Relaxed structures from a DFT study of interstitial H in amorphous In-Zn oxide (In:Zn = 5:1)

They can include metastable forms and reference structures, such as a clean host or a free molecule. Learned potentials proposed many of the starting structures, and made any amorphous part.

A periodic cell (In60O102Zn12), relaxed in r2SCAN:
174
Lattice="13.2983 0 0 0 13.2983 0 0 0 13.2983" pbc="T T T"
In 3.87 10.454 0.014
O 8.244 12.475 0.003
In 2.83 0.746 0.117
In 12.509 5.38 0.228
In 7.593 10.329 0.23
In 6.872 5.332 0.395
Zn 6.209 13.047 0.417
O 0.521 3.754 0.499
In 4.152 7.355 0.549
O 8.666 8.482 0.457
In 0.595 11.671 0.473
O 5.723 11.184 0.606
O 0.717 0.643 0.655
In 10.879 9.11 0.672
O 2.715 12.036 0.819
O 3.28 2.619 0.923
O 0.624 6.768 0.918
O 13.02 9.763 0.919
In 10.17 12.99 0.977
O 2.781 8.777 1.195
O 3.428 5.425 1.389
O 10.661 11.05 1.543
O 6.389 1.239 1.587
O 5.991 7.073 1.648
O 11.488 1.435 1.752
Zn 10.529 3.422 1.751
O 8.668 5.74 1.865
In 1.879 3.93 2.056
In 5.047 2.618 2.155
O 6.123 4.424 2.155
O 11.684 4.91 2.31
In 7.922 7.815 2.429
O 7.703 9.996 2.445
O 0.607 11.873 2.611
In 0.065 0.692 2.747
O 9.04 2.747 2.724
Zn 10.479 6.369 2.665
In 1.31 7.38 2.725
O 10.284 8.302 2.71
Zn 2.583 11.863 2.814
O 9.251 13.057 2.845
Zn 4.865 5.868 2.854
Zn 12.812 10.275 2.911
In 7.565 1.071 3.212
O 0.793 2.555 3.294
In 9.546 10.844 3.291
In 7.829 4.436 3.423
O 3.598 3.339 3.502
O 1.105 5.358 3.535
O 2.941 0.327 3.568
O 3.087 7.366 3.747
In 10.408 1.383 3.845
O 0.054 8.597 3.765
O 3.94 10.902 3.782
In 6.356 10.61 4.02
O 6.335 12.801 3.955
O 11.97 0.061 4.11
O 6.475 2.718 4.232
In 12.504 4.627 4.342
O 7.723 6.697 4.261
O 11.395 10.465 4.294
O 5.684 8.714 4.432
In 2.317 2.009 4.673
O 11.06 6.231 4.674
O 4.818 5.576 4.788
In 3.661 9.073 4.754
O 11.338 2.974 4.853
In 11.556 8.37 4.863
In 4.373 12.82 4.943
In 2.61 5.611 5.016
O 8.351 10.883 4.989
O 8.649 1.116 5.098
In 4.834 3.512 5.315
Zn 6.107 7.059 5.316
O 8.411 4.361 5.391
In 11.854 12.035 5.668
In 9.182 6.216 5.797
In 7.532 12.748 5.849
O 4.208 1.479 5.872
O 0.798 1.511 6.046
O 2.726 3.771 6.029
O 9.778 8.27 6.033
O 5.757 11.481 6.025
In 7.703 2.637 6.324
O 0.065 4.879 6.292
O 2.183 6.89 6.506
O 3.132 12.225 6.553
Zn 9.076 10.092 6.698
O 10.992 0.251 6.82
In 11.223 2.26 6.771
O 3.627 9.242 6.802
O 0.265 11.661 6.773
O 12.488 8.367 6.891
O 10.916 10.786 7.145
O 5.814 3.548 7.18
In 1.504 13.23 7.197
O 6.841 0.92 7.332
In 1.055 3.235 7.306
O 5.795 7.051 7.254
In 0.296 6.664 7.433
O 9.381 2.844 7.523
O 8.438 11.914 7.483
In 4.45 10.966 7.58
In 4.84 1.5 7.884
O 9.073 6.249 7.915
In 3.602 7.453 7.902
In 10.512 7.852 8.044
In 12.784 10.251 8.127
O 12.432 2.786 8.297
O 2.214 1.512 8.439
In 5.923 5.211 8.449
Zn 6.959 8.297 8.362
In 10.271 12.418 8.43
O 8.714 9.083 8.463
O 4.895 12.767 8.748
O 6.145 10.279 8.755
O 11.983 6.321 8.856
In 7.06 12.306 8.944
O 1.575 7.201 9.082
O 1.127 4.157 9.23
O 4.062 5.798 9.279
O 1.408 10.54 9.254
In 9.196 2.667 9.496
O 11.466 9.141 9.472
O 12.055 11.909 9.532
O 7.334 4.024 9.615
In 12.259 4.325 9.695
O 4.033 8.693 9.667
O 10.224 0.851 9.778
O 6.69 6.878 9.808
O 4.751 2.145 9.902
In 8.588 5.818 9.955
O 8.956 11.77 10.068
In 1.83 2.344 10.327
O 10.226 4.315 10.301
In 1.978 8.815 10.349
In 9.245 9.665 10.465
O 6.87 0.338 10.614
In 1.822 5.63 10.559
O 9.698 7.45 10.71
In 5.504 9.979 10.716
In 4.648 0.153 10.76
In 12.084 0.284 10.755
In 4.798 7.064 10.85
In 11.855 7.349 10.838
In 1.899 11.792 10.831
O 13.111 2.052 11.14
In 6.457 2.609 11.075
Zn 12.187 10.46 11.089
O 4.092 11.448 11.194
O 2.442 0.486 11.254
O 13.008 5.551 11.343
O 0.03 8.722 11.347
In 8.866 0.088 11.454
O 8.516 2.281 11.52
O 2.632 3.901 11.45
O 7.41 9.901 11.489
O 2.6 7.187 11.776
O -0.001 12.029 11.817
O 10.59 10.007 12.062
Zn 9.536 3.832 12.167
O 8.355 5.404 12.217
O 2.046 10.154 12.193
O 4.901 8.77 12.379
O 10.84 0.444 12.472
O 5.118 5.962 12.539
O 4.806 0.678 12.739
Zn 9.308 7.036 12.656
O 5.942 3.49 12.852
In 3.971 4.193 12.921
O 11.253 7.111 13.067
In 1.08 8.453 13.149
In 12.604 2.134 13.236
O 11.089 3.688 13.201

A periodic cell (HIn60O102Zn12, charge +1), relaxed in r2SCAN:
175
Lattice="13.2983 0 0 0 13.2983 0 0 0 13.2983" pbc="T T T"
In 2.981 0.837 0.027
O 5.918 11.25 0.046
Zn 6.3 13.173 0.242
In 12.537 5.334 0.261
In 0.761 11.739 0.335
O 11.072 6.909 0.377
In 7.916 10.441 0.391
O 0.495 3.674 0.532
In 6.852 5.46 0.468
In 4.32 7.57 0.506
O 0.8 0.633 0.572
O 8.592 8.379 0.57
In 10.953 9.034 0.745
O 3.279 2.714 0.842
O 2.989 12.205 0.838
O 0.646 6.796 0.923
O 13.007 9.885 0.936
In 10.105 13.051 0.9
O 2.951 8.984 1.099
O 10.043 10.926 1.176
O 3.367 5.605 1.463
Zn 10.102 3.91 1.62
O 11.565 1.181 1.712
O 6.001 7.155 1.723
O 6.072 0.962 1.841
O 8.74 5.59 1.861
In 5.095 2.732 1.982
In 1.853 3.766 2.122
O 6.072 4.547 2.271
O 11.683 4.873 2.326
O 8.956 2.69 2.538
Zn 10.564 6.491 2.463
In 7.887 7.895 2.538
O 0.865 11.808 2.532
O 7.618 10.066 2.592
In 0.148 0.53 2.679
In 1.345 7.198 2.767
O 10.192 8.416 2.838
Zn 2.873 11.911 2.804
Zn 4.772 5.994 2.91
Zn 13.114 10.232 2.939
O 9.278 13.018 2.851
In 7.558 1.037 3.235
In 9.574 10.793 3.25
O 0.906 2.324 3.32
In 7.808 4.432 3.426
O 3.623 3.192 3.49
In 10.532 1.48 3.609
O 1.118 5.225 3.565
O 0.073 8.492 3.711
O 3.127 7.387 3.768
O 4.22 10.965 3.857
O 3.038 0.116 3.984
O 12.042 0.081 4.106
O 11.489 10.479 4.118
O 6.552 2.749 4.31
In 12.396 4.654 4.334
O 7.647 6.655 4.263
In 6.501 10.647 4.378
O 6.653 12.805 4.449
O 11.035 6.281 4.597
O 5.78 8.747 4.639
In 3.738 9.13 4.736
In 2.322 1.862 4.81
O 11.44 2.896 4.837
O 4.763 5.553 4.843
In 11.527 8.366 4.781
O 8.837 1.375 4.947
In 2.593 5.528 5.06
O 8.566 10.921 5.117
O 8.71 4.346 5.24
In 4.65 12.866 5.172
In 4.818 3.471 5.265
Zn 6.077 7.015 5.411
In 11.891 11.984 5.562
In 9.175 6.246 5.746
In 8.399 12.932 5.922
O 4.29 1.47 6.04
O 9.772 8.262 6.047
O 2.685 3.666 6.062
In 7.776 2.779 6.205
O 13.292 4.815 6.25
O 0.889 1.345 6.253
O 2.086 6.749 6.545
O 0.354 11.367 6.474
O 5.472 11.44 6.48
O 10.599 0.137 6.555
In 11.083 2.175 6.721
O 3.318 9.308 6.726
O 12.445 8.195 6.775
Zn 9.154 10.017 6.827
O 5.9 3.678 7.122
O 11.009 10.773 7.126
O 7.156 0.971 7.311
In 0.938 3.239 7.3
O 5.679 7.127 7.312
O 9.356 2.967 7.511
In 0.195 6.516 7.455
In 0.997 13.018 7.568
O 8.551 11.808 7.679
In 3.467 7.494 7.847
In 5.238 1.719 7.892
O 8.919 6.186 7.893
In 12.815 9.97 7.882
In 10.428 7.675 8.046
In 4.081 10.727 8.064
O 12.314 2.744 8.237
In 6.69 12.192 8.35
In 10.472 12.405 8.432
In 5.849 5.315 8.514
Zn 6.885 8.395 8.499
O 8.72 9.038 8.545
O 2.459 11.965 8.59
O 4.81 13.052 8.557
O 11.875 6.177 8.85
O 1.29 1.487 8.86
H 0.309 1.637 8.857
O 12.554 12.858 8.862
O 6.02 10.209 8.977
O 1.387 7.218 9.069
O 1.014 4.183 9.257
O 3.987 5.95 9.328
In 8.897 2.612 9.424
O 11.463 8.981 9.359
O 3.723 8.902 9.45
O 0.589 10.335 9.636
O 9.993 0.847 9.671
O 7.172 4.066 9.71
In 12.13 4.194 9.79
O 6.659 6.929 9.846
O 4.887 2.221 9.883
In 8.525 5.772 10.014
O 10.068 4.154 10.292
In 1.843 8.818 10.357
O 10.188 11.659 10.402
In 1.811 5.714 10.495
In 9.557 9.599 10.456
O 6.858 12.677 10.465
In 4.633 0.188 10.593
In 1.813 11.913 10.571
In 11.953 0.294 10.719
In 1.622 2.489 10.667
O 9.739 7.279 10.814
In 11.867 7.32 10.791
In 4.767 7.384 10.784
Zn 12.453 10.303 11.139
In 6.054 10.623 11.087
O 4.059 11.525 11.084
O 12.878 2.212 11.173
In 8.816 13.163 11.245
O 2.48 0.615 11.277
O 8.223 2.099 11.441
In 6.245 2.773 11.352
O 2.672 4.055 11.448
O 12.909 5.52 11.391
O 0.117 8.454 11.522
O 7.934 10.066 11.628
O 2.679 7.274 11.737
O 13.218 12.107 11.684
O 10.985 9.402 12.007
Zn 9.423 3.624 12.113
O 5.012 8.956 12.196
O 1.914 10.392 12.227
O 8.31 5.298 12.274
O 10.802 0.597 12.435
O 5.056 0.964 12.487
O 5.16 6.134 12.502
Zn 9.315 6.942 12.757
In 3.843 4.52 13.008
O 5.793 3.63 13.149
In 3.889 10.591 13.109
O 10.966 3.691 13.21
O 8.233 12.707 13.237
In 12.443 2.103 13.287
In 1.172 8.533 13.272

A periodic cell (HIn60O102Zn12, charge +1), relaxed in HSE06:
175
Lattice="13.2983 0 0 0 13.2983 0 0 0 13.2983" pbc="T T T"
In 2.973 0.819 0.019
In 12.444 2.099 0.006
O 5.925 11.224 0.054
In 12.546 5.339 0.261
In 0.776 11.729 0.336
Zn 6.301 13.155 0.251
O 11.087 6.916 0.386
In 7.922 10.429 0.38
In 6.849 5.442 0.455
In 4.353 7.571 0.504
O 0.798 0.614 0.576
O 0.478 3.673 0.565
O 8.598 8.379 0.575
In 10.957 9.041 0.74
O 3.273 2.7 0.828
O 2.989 12.192 0.837
O 0.663 6.799 0.925
O 13.018 9.879 0.926
In 10.094 13.04 0.899
O 2.982 8.972 1.057
O 10.038 10.922 1.187
O 3.389 5.576 1.452
Zn 10.122 3.921 1.643
O 11.563 1.163 1.712
O 6.019 7.12 1.71
O 6.112 0.981 1.839
In 5.088 2.712 1.948
O 8.747 5.581 1.875
In 1.859 3.737 2.131
O 6.113 4.493 2.239
O 11.698 4.896 2.347
Zn 10.57 6.504 2.459
In 7.902 7.885 2.526
O 0.86 11.805 2.529
O 8.982 2.694 2.57
O 7.621 10.05 2.586
In 0.134 0.512 2.673
In 1.297 7.179 2.789
O 10.195 8.426 2.835
Zn 2.878 11.921 2.812
O 9.273 13.021 2.842
Zn 4.793 5.917 2.869
Zn 13.092 10.234 2.933
In 7.563 1.044 3.25
O 0.949 2.271 3.307
In 9.563 10.794 3.251
In 7.823 4.42 3.429
O 3.65 3.16 3.473
In 10.534 1.469 3.616
O 1.123 5.204 3.571
O 0.029 8.484 3.696
O 3.059 7.413 3.794
O 4.228 10.952 3.856
O 3.047 0.092 4.033
O 12.044 0.087 4.116
O 11.47 10.493 4.13
O 6.564 2.752 4.33
O 7.659 6.679 4.259
In 6.488 10.648 4.335
In 12.377 4.668 4.355
O 6.639 12.794 4.442
O 11.029 6.292 4.619
O 5.767 8.766 4.653
In 3.734 9.134 4.737
In 2.331 1.846 4.82
O 11.436 2.898 4.839
O 4.756 5.543 4.801
In 11.514 8.378 4.787
O 8.836 1.358 4.951
In 2.602 5.541 5.049
O 8.543 10.929 5.106
In 4.659 12.873 5.197
In 4.816 3.463 5.257
O 8.66 4.374 5.267
Zn 6.065 7.019 5.388
In 11.877 11.996 5.572
In 9.171 6.262 5.746
In 8.369 12.929 5.921
O 4.296 1.48 6.049
O 2.675 3.67 6.026
O 9.782 8.271 6.059
In 7.765 2.773 6.204
O 0.924 1.359 6.285
O 13.285 4.836 6.255
O 0.327 11.4 6.502
O 5.437 11.464 6.513
O 10.602 0.148 6.564
O 2.114 6.705 6.575
In 11.073 2.179 6.719
O 3.326 9.298 6.723
O 12.461 8.228 6.772
Zn 9.15 10.036 6.83
O 5.882 3.682 7.123
O 10.997 10.796 7.139
O 7.127 0.967 7.277
In 0.936 3.258 7.287
O 5.678 7.112 7.301
In 0.201 6.549 7.435
O 9.34 2.933 7.508
In 0.982 13.032 7.6
O 8.528 11.833 7.676
In 3.486 7.492 7.843
In 5.24 1.722 7.896
O 8.949 6.203 7.892
In 12.797 9.995 7.892
In 10.428 7.698 8.047
In 4.062 10.721 8.063
O 12.304 2.776 8.218
In 6.668 12.191 8.358
In 10.454 12.426 8.434
In 5.851 5.321 8.504
Zn 6.88 8.407 8.514
O 8.72 9.049 8.553
O 2.457 11.971 8.598
O 4.814 13.08 8.591
H 0.281 1.675 8.849
O 11.886 6.205 8.832
O 1.252 1.497 8.876
O 12.533 12.858 8.879
O 5.997 10.218 8.985
O 1.376 7.2 9.068
O 1.008 4.172 9.255
O 3.999 5.951 9.324
In 8.939 2.63 9.432
O 3.707 8.891 9.441
O 11.459 8.984 9.36
O 0.6 10.322 9.63
O 9.995 0.853 9.687
O 7.197 4.097 9.692
In 12.133 4.241 9.748
O 6.65 6.928 9.838
O 4.937 2.221 9.892
In 8.529 5.797 10
O 10.085 4.179 10.28
In 1.831 8.794 10.341
O 10.149 11.665 10.384
In 1.823 5.7 10.47
In 9.559 9.61 10.461
O 6.868 12.666 10.468
In 4.651 0.199 10.616
In 1.833 11.898 10.579
In 11.96 0.277 10.739
In 1.595 2.477 10.679
O 9.757 7.275 10.812
In 11.877 7.325 10.772
In 4.756 7.38 10.781
In 6.059 10.626 11.09
O 4.071 11.533 11.096
O 12.883 2.173 11.21
Zn 12.477 10.291 11.156
In 8.818 13.169 11.242
O 2.483 0.615 11.273
In 6.285 2.825 11.315
O 8.236 2.125 11.424
O 12.889 5.522 11.383
O 2.643 4.046 11.451
O 0.117 8.448 11.528
O 7.925 10.037 11.628
O 2.667 7.261 11.702
O 13.239 12.095 11.686
O 10.98 9.418 12.01
Zn 9.45 3.657 12.105
O 5.011 8.949 12.178
O 1.92 10.387 12.225
O 8.308 5.308 12.278
O 10.799 0.564 12.441
O 5.03 0.929 12.519
O 5.146 6.133 12.499
Zn 9.331 6.949 12.755
In 3.833 4.513 12.992
O 5.776 3.635 13.101
In 3.894 10.586 13.097
O 10.973 3.686 13.23
O 8.239 12.692 13.222
In 1.191 8.524 13.266

A periodic cell (HIn60O102Zn12, charge +1), relaxed in r2SCAN:
175
Lattice="13.2983 0 0 0 13.2983 0 0 0 13.2983" pbc="T T T"
O 5.937 11.202 0.055
In 12.524 5.34 0.261
In 0.742 11.715 0.331
Zn 6.286 13.125 0.282
O 11.049 6.892 0.373
In 7.941 10.434 0.379
O 0.491 3.701 0.542
In 6.836 5.422 0.466
In 4.303 7.519 0.468
O 0.774 0.625 0.568
O 8.585 8.367 0.555
In 10.958 9.014 0.745
O 3.253 2.698 0.816
O 2.921 12.151 0.793
O 0.636 6.798 0.912
O 13.021 9.859 0.918
In 10.107 13.052 0.909
O 2.962 8.962 1.065
O 10.069 10.922 1.185
O 3.372 5.573 1.41
Zn 10.099 3.887 1.615
O 11.556 1.199 1.7
O 5.989 7.115 1.69
O 6.087 0.936 1.852
In 5.073 2.682 1.941
O 8.723 5.546 1.869
In 1.865 3.782 2.106
O 6.067 4.492 2.256
O 11.674 4.869 2.32
Zn 10.527 6.463 2.459
In 7.871 7.886 2.51
O 0.82 11.806 2.527
O 8.943 2.696 2.561
O 7.643 10.053 2.581
In 0.124 0.532 2.676
In 1.321 7.206 2.759
O 10.217 8.403 2.824
Zn 2.84 11.886 2.766
O 9.273 13.007 2.848
Zn 4.762 5.936 2.872
Zn 13.08 10.229 2.937
In 7.548 1.016 3.255
O 0.857 2.35 3.295
In 9.592 10.801 3.263
O 3.608 3.189 3.446
In 7.777 4.384 3.451
In 10.509 1.472 3.61
O 1.108 5.235 3.551
O 0.047 8.488 3.704
O 3.108 7.377 3.754
O 4.192 10.952 3.827
O 3.008 0.114 3.905
O 12.014 0.076 4.098
O 7.656 6.684 4.231
O 11.493 10.484 4.167
O 6.494 2.67 4.307
In 12.403 4.629 4.318
In 6.503 10.63 4.338
O 6.628 12.752 4.41
O 10.983 6.228 4.604
O 5.77 8.748 4.631
In 3.728 9.122 4.713
In 2.29 1.86 4.751
O 11.343 2.934 4.827
O 4.768 5.535 4.808
In 11.495 8.332 4.752
O 8.829 1.361 4.955
In 2.595 5.526 5.035
O 8.561 10.909 5.12
In 4.631 12.863 5.113
In 4.789 3.443 5.244
O 8.348 4.386 5.395
Zn 6.074 6.998 5.374
In 11.953 12.02 5.6
In 9.136 6.22 5.742
In 8.386 12.91 5.927
O 4.171 1.427 5.973
O 2.668 3.657 6
O 9.764 8.253 6.038
O 0.792 1.313 6.164
O 13.27 4.736 6.244
In 7.619 2.662 6.283
O 2.062 6.701 6.547
O 5.394 11.475 6.491
O 10.64 0.134 6.61
O 0.389 11.458 6.576
In 11.083 2.193 6.716
O 12.453 8.129 6.733
O 3.289 9.276 6.701
Zn 9.154 10.009 6.832
O 7.106 0.844 7.205
O 5.67 3.568 7.207
O 11.039 10.788 7.165
In 0.955 3.16 7.306
O 5.661 7.117 7.279
O 9.305 2.899 7.48
In 0.182 6.428 7.455
In 1.268 13.161 7.53
O 8.505 11.765 7.707
In 3.436 7.476 7.834
In 12.845 9.883 7.802
O 8.928 6.167 7.884
In 4.466 1.837 8.002
In 10.43 7.642 8.016
In 4.09 10.682 8.04
O 12.339 2.661 8.245
In 6.612 12.332 8.291
In 10.391 12.39 8.428
O 2.267 1.749 8.463
In 5.815 5.303 8.463
Zn 6.866 8.411 8.487
O 8.72 9.009 8.538
O 2.452 11.87 8.603
O 4.734 13.145 8.625
O 11.858 6.13 8.833
O 6.019 10.24 8.949
O 12.802 12.905 8.94
O 1.34 7.225 9.066
O 0.977 4.213 9.21
H 13.078 11.996 9.21
O 3.963 5.949 9.31
O 11.463 8.931 9.323
In 8.945 2.604 9.408
O 3.676 8.908 9.429
O 7.198 4.096 9.645
O 0.472 10.424 9.616
O 10.075 0.834 9.676
In 12.151 4.137 9.778
O 6.637 6.927 9.811
O 4.82 2.287 10.03
In 8.518 5.786 9.984
O 10.087 4.149 10.28
In 1.787 8.849 10.316
In 1.719 2.435 10.386
In 9.571 9.578 10.426
O 10.296 11.652 10.391
O 6.878 12.697 10.45
In 1.753 5.712 10.519
In 1.919 11.896 10.618
In 4.722 0.216 10.671
In 11.961 0.354 10.771
O 9.733 7.267 10.814
In 11.864 7.293 10.751
In 4.741 7.372 10.758
O 12.973 2.2 11.126
In 6.078 10.616 11.053
O 4.101 11.53 11.107
O 2.45 0.595 11.223
Zn 12.413 10.318 11.179
In 6.318 2.92 11.268
In 8.829 13.152 11.252
O 8.242 2.103 11.39
O 2.577 4.022 11.425
O 12.896 5.517 11.387
O 0.085 8.472 11.495
O 7.976 10.128 11.6
O 2.643 7.288 11.722
O 13.223 12.115 11.679
O 10.954 9.401 12.011
Zn 9.448 3.63 12.099
O 5.031 8.93 12.163
O 1.928 10.35 12.168
O 8.289 5.27 12.256
O 10.765 0.619 12.438
O 5.138 6.087 12.454
O 4.967 0.868 12.609
Zn 9.301 6.924 12.745
In 3.821 4.456 12.939
O 5.791 3.594 13.117
In 3.909 10.56 13.1
O 10.979 3.676 13.203
In 1.188 8.503 13.229
O 8.239 12.697 13.237
In 2.914 0.823 13.293
In 12.497 2.127 13.279

A periodic cell (HIn60O102Zn12, charge +1), relaxed in HSE06:
175
Lattice="13.2983 0 0 0 13.2983 0 0 0 13.2983" pbc="T T T"
O 5.941 11.165 0.067
In 12.531 5.343 0.268
In 0.751 11.693 0.335
Zn 6.283 13.091 0.305
O 11.06 6.895 0.379
In 7.946 10.415 0.361
In 6.835 5.396 0.457
In 4.336 7.514 0.464
O 0.762 0.603 0.57
O 0.477 3.701 0.573
O 8.591 8.359 0.558
In 10.962 9.015 0.738
O 3.244 2.685 0.792
O 2.903 12.122 0.799
O 0.65 6.798 0.916
O 13.034 9.846 0.909
In 10.09 13.038 0.906
O 2.992 8.946 1.023
O 10.065 10.913 1.193
O 3.398 5.542 1.395
Zn 10.116 3.895 1.638
O 11.551 1.177 1.693
O 6.008 7.071 1.676
O 6.135 0.956 1.848
In 5.065 2.654 1.887
O 8.728 5.531 1.886
In 1.876 3.752 2.112
O 6.11 4.425 2.227
O 11.686 4.887 2.342
Zn 10.532 6.472 2.455
In 7.884 7.869 2.497
O 0.809 11.801 2.527
O 8.968 2.697 2.596
O 7.647 10.033 2.561
In 0.105 0.511 2.669
Zn 4.784 5.843 2.83
In 1.271 7.186 2.781
O 10.221 8.408 2.818
Zn 2.842 11.891 2.783
O 9.264 13.006 2.837
Zn 13.058 10.227 2.934
In 7.552 1.024 3.274
O 0.909 2.288 3.273
In 9.58 10.8 3.26
O 3.64 3.145 3.422
In 7.791 4.366 3.46
In 10.511 1.458 3.614
O 1.113 5.21 3.553
O 0.001 8.477 3.693
O 3.033 7.405 3.786
O 4.205 10.934 3.826
O 3.008 0.073 3.978
O 12.012 0.078 4.107
O 7.67 6.705 4.227
O 11.471 10.497 4.176
O 6.512 2.669 4.344
In 12.386 4.645 4.343
In 6.48 10.629 4.26
O 6.603 12.739 4.399
O 10.979 6.239 4.625
O 5.757 8.766 4.634
In 3.724 9.123 4.717
In 2.299 1.842 4.761
O 11.358 2.924 4.824
O 4.755 5.521 4.765
In 11.479 8.343 4.756
O 8.836 1.331 4.961
In 2.598 5.54 5.028
O 8.528 10.911 5.099
In 4.784 3.431 5.237
In 4.637 12.874 5.16
Zn 6.061 7.003 5.345
O 8.309 4.412 5.415
In 11.938 12.029 5.609
In 9.134 6.232 5.74
In 8.335 12.895 5.915
O 4.171 1.443 5.998
O 2.654 3.66 5.958
O 9.771 8.262 6.043
O 0.82 1.329 6.195
O 13.274 4.765 6.25
In 7.614 2.657 6.283
O 5.35 11.514 6.546
O 10.659 0.142 6.627
O 2.089 6.662 6.579
O 0.362 11.485 6.599
In 11.082 2.189 6.708
O 12.465 8.164 6.735
O 3.3 9.265 6.7
Zn 9.143 10.025 6.825
O 7.085 0.834 7.169
O 5.645 3.58 7.211
O 11.024 10.808 7.178
In 0.961 3.183 7.304
O 5.663 7.113 7.259
In 0.191 6.466 7.441
O 9.297 2.867 7.471
In 1.259 13.171 7.55
O 8.476 11.785 7.695
In 3.452 7.474 7.835
In 12.826 9.914 7.812
O 8.975 6.186 7.875
In 4.448 1.866 8.032
In 10.44 7.675 8.009
In 4.071 10.668 8.046
O 12.325 2.714 8.217
In 6.585 12.355 8.301
In 5.819 5.323 8.438
In 10.354 12.406 8.425
O 2.265 1.789 8.484
Zn 6.863 8.437 8.502
O 8.726 9.022 8.543
O 2.465 11.894 8.607
O 4.744 13.208 8.677
O 11.873 6.165 8.821
O 6 10.256 8.959
O 12.824 12.912 8.976
O 1.335 7.212 9.073
O 0.963 4.208 9.223
H 13.092 12.005 9.236
O 3.989 5.96 9.301
O 11.46 8.943 9.328
In 9.004 2.621 9.406
O 3.663 8.902 9.421
O 7.233 4.144 9.6
O 0.494 10.414 9.607
O 10.093 0.84 9.685
In 12.149 4.187 9.734
O 6.638 6.936 9.797
In 8.528 5.822 9.954
O 4.864 2.307 10.059
O 10.106 4.178 10.266
In 1.783 8.835 10.309
In 1.69 2.434 10.401
In 9.574 9.593 10.429
O 10.246 11.662 10.371
In 1.728 5.71 10.523
O 6.889 12.697 10.459
In 1.94 11.895 10.62
In 4.743 0.246 10.711
In 11.87 7.303 10.736
In 11.963 0.332 10.797
O 9.749 7.265 10.814
In 4.737 7.365 10.754
In 6.079 10.624 11.055
O 4.115 11.545 11.117
O 2.44 0.597 11.224
O 12.975 2.161 11.158
In 6.372 3.02 11.209
Zn 12.444 10.299 11.194
In 8.829 13.17 11.253
O 8.255 2.139 11.354
O 2.554 4.027 11.423
O 12.879 5.525 11.385
O 0.088 8.461 11.501
O 7.958 10.081 11.595
O 2.63 7.278 11.699
O 13.233 12.096 11.69
O 10.951 9.416 12.013
Zn 9.476 3.663 12.086
O 5.025 8.921 12.143
O 1.936 10.341 12.149
O 8.281 5.274 12.256
O 10.739 0.581 12.435
O 5.13 6.082 12.447
O 4.912 0.793 12.673
Zn 9.311 6.925 12.739
In 3.816 4.446 12.917
O 5.779 3.592 13.064
In 3.911 10.553 13.084
O 10.984 3.669 13.222
In 1.212 8.486 13.221
O 8.239 12.673 13.222
In 2.88 0.797 13.294
In 12.504 2.128 13.293
